Relaxed structures: P-6m2 LiPd(10-10) on Pm-3m KMgH3(110)

2 cells of LiPd(10-10) on 1 of KMgH3(110), with [0001] along [001]; the film is strained by +1.8% and −3.7% in the plane and +0.0% along its normal. The learned potential PET-MAD placed the film on the substrate, for up to three pairs of terminations. DFT then relaxed up to 6 Å on each side of the interface, with the rest of the substrate held and the rest of the film rigid, and the same atoms of each slab alone.

The interface (21 H, 7 K, 10 Li, 7 Mg and 10 Pd atoms), relaxed in r2SCAN+rVV10:
55
Lattice="3.9735 0 0 0 5.6194 0 0 0 44.8" pbc="T T F"
H 1.985 4.112 6.965
K 3.972 5.52 7.987
H 3.97 2.632 8.313
Mg 1.986 2.913 8.327
H 1.984 1.316 9.504
H 1.984 4.159 9.74
H 3.972 0.005 11.018
K 3.972 2.779 11.038
Mg 1.986 5.608 10.999
H 1.987 1.405 12.419
H 1.987 4.215 12.419
K 0 0 13.824
H 0 2.81 13.824
Mg 1.987 2.81 13.824
H 1.987 1.405 15.229
H 1.987 4.215 15.229
H 0 0 16.634
Mg 1.987 0 16.634
K 0 2.81 16.634
H 1.987 1.405 18.039
H 1.987 4.215 18.039
K 0 0 19.444
H 0 2.81 19.444
Mg 1.987 2.81 19.444
H 1.988 1.411 20.844
H 1.988 4.216 20.844
H 0.002 0.007 22.223
Mg 1.989 0.007 22.228
K 0.003 2.817 22.248
H 1.991 1.415 23.659
H 1.991 4.226 23.659
K 0.003 0.013 24.926
H 0.006 2.823 25.044
Mg 1.993 2.822 25.088
H 1.988 0.026 26.512
Li 0.012 2.832 27.161
Pd 2 1.434 27.54
Pd 2 4.233 27.537
Li 0.016 0.023 28.184
Pd 2.017 2.835 29.798
Pd 2.014 0.025 29.909
Li 0.03 1.495 30.498
Li 0.03 4.175 30.5
Pd 2.019 1.445 32.212
Pd 2.019 4.226 32.212
Li 0.032 0.024 32.991
Li 0.032 2.834 32.991
Pd 2.022 0.027 34.583
Pd 2.022 2.837 34.583
Li 0.034 1.433 35.406
Li 0.034 4.243 35.406
Pd 2.021 1.434 36.947
Pd 2.021 4.244 36.947
Li 0.033 0.027 37.934
Li 0.033 2.837 37.934

The slab of Pm-3m KMgH3(110) alone (21 H, 7 K and 7 Mg atoms), relaxed in r2SCAN+rVV10:
35
Lattice="3.9735 0 0 0 5.6194 0 0 0 33.6" pbc="T T F"
H 1.985 4.112 7.14
K 3.972 5.52 8.162
H 3.97 2.632 8.488
Mg 1.986 2.913 8.502
H 1.984 1.316 9.679
H 1.984 4.159 9.915
H 3.972 0.005 11.193
K 3.972 2.779 11.214
Mg 1.986 5.608 11.175
H 1.987 1.405 12.595
H 1.987 4.215 12.595
K 0 0 13.999
H 0 2.81 13.999
Mg 1.987 2.81 13.999
H 1.987 1.405 15.404
H 1.987 4.215 15.404
H 0 0 16.809
Mg 1.987 0 16.809
K 0 2.81 16.809
H 1.987 1.405 18.214
H 1.987 4.215 18.214
K 0 0 19.619
H 0 2.81 19.619
Mg 1.987 2.81 19.619
H 1.987 1.412 21.033
H 1.986 4.225 20.985
H 0.001 0.001 22.42
K 0.006 2.78 22.39
Mg 1.989 5.604 22.433
H 1.987 4.151 23.689
H 1.986 1.305 23.937
H 0.001 2.628 25.12
Mg 1.989 2.908 25.105
K 0 5.519 25.44
H 1.991 4.115 26.46

The strained slab of P-6m2 LiPd(10-10) alone (10 Li and 10 Pd atoms), relaxed in r2SCAN+rVV10:
20
Lattice="3.9735 0 0 0 5.6194 0 0 0 24" pbc="T T F"
Pd 2.022 1.432 6.775
Pd 2.022 4.242 6.775
Li 0.036 0.027 7.26
Li 0.036 2.837 7.259
Pd 2.024 0.026 9.097
Pd 2.024 2.836 9.097
Li 0.04 1.432 9.756
Li 0.039 4.241 9.756
Pd 2.027 1.432 11.445
Pd 2.027 4.241 11.444
Li 0.042 0.025 12.212
Li 0.042 2.835 12.212
Pd 2.032 0.028 13.805
Pd 2.032 2.838 13.805
Li 0.043 1.434 14.628
Li 0.043 4.244 14.628
Pd 2.03 1.435 16.169
Pd 2.03 4.245 16.169
Li 0.042 0.029 17.155
Li 0.042 2.838 17.155
